Relaxed structures: P4/nmm ZrS(001) on P4/nmm ZrSiS(001)

1 cell of ZrS(001) on 1 of ZrSiS(001), with [010] along [100]; the film is strained by −1.3% and −1.3% in the plane and +2.0% along its normal. The learned potential PET-MAD placed the film on the substrate, for up to three pairs of terminations. DFT then relaxed up to 6 Å on each side of the interface, with the rest of the substrate held and the rest of the film rigid, and the same atoms of each slab alone.

The interface (10 S, 4 Si and 10 Zr atoms), relaxed in r2SCAN+rVV10:
24
Lattice="3.5438 0 0 0 3.5438 0 0 0 44.8" pbc="T T F"
S 1.773 0.002 6.705
Zr 0.002 1.774 7.66
Si 3.542 0.001 9.821
Si 1.772 1.772 9.822
Zr 1.772 0 11.983
S 0 1.772 12.867
S 1.772 0 14.849
Zr 0 1.772 15.733
Si 3.543 0 17.915
Si 1.771 1.773 17.915
Zr 1.77 0.001 20.071
S 3.542 1.773 21.012
S 1.773 0.001 23.136
Zr 0.001 1.773 23.801
Zr 1.77 0.001 25.868
S 3.542 1.773 26.616
S 1.767 0.001 28.822
Zr 3.539 1.773 29.503
Zr 1.767 3.543 31.54
S 3.539 1.772 32.222
S 1.767 3.537 34.575
Zr 3.538 1.764 35.332
Zr 1.763 3.536 37.259
S 3.534 1.765 38.013

The slab of P4/nmm ZrSiS(001) alone (4 S, 4 Si and 4 Zr atoms), relaxed in r2SCAN+rVV10:
12
Lattice="3.5438 0 0 0 3.5438 0 0 0 28" pbc="T T F"
S 1.773 0.002 6.844
Zr 0.002 1.774 7.8
Si 3.542 0.001 9.961
Si 1.772 1.772 9.961
Zr 1.772 0 12.122
S 0 1.772 13.006
S 1.772 0 14.989
Zr 0 1.772 15.873
Si 1.77 1.771 18.037
Si 3.542 3.543 18.036
Zr 1.772 0 20.2
S 3.542 1.772 21.156

The strained slab of P4/nmm ZrS(001) alone (6 S and 6 Zr atoms), relaxed in r2SCAN+rVV10:
12
Lattice="3.5438 0 0 0 3.5438 0 0 0 28" pbc="T T F"
S 1.752 3.542 6.549
Zr 3.523 1.77 7.371
Zr 1.752 3.542 9.328
S 3.524 1.77 10.064
S 1.753 0.003 12.302
Zr 3.525 1.775 12.982
Zr 1.753 0.002 15.019
S 3.525 1.774 15.701
S 1.753 3.539 18.054
Zr 3.524 1.767 18.811
Zr 1.75 3.539 20.738
S 3.521 1.768 21.492
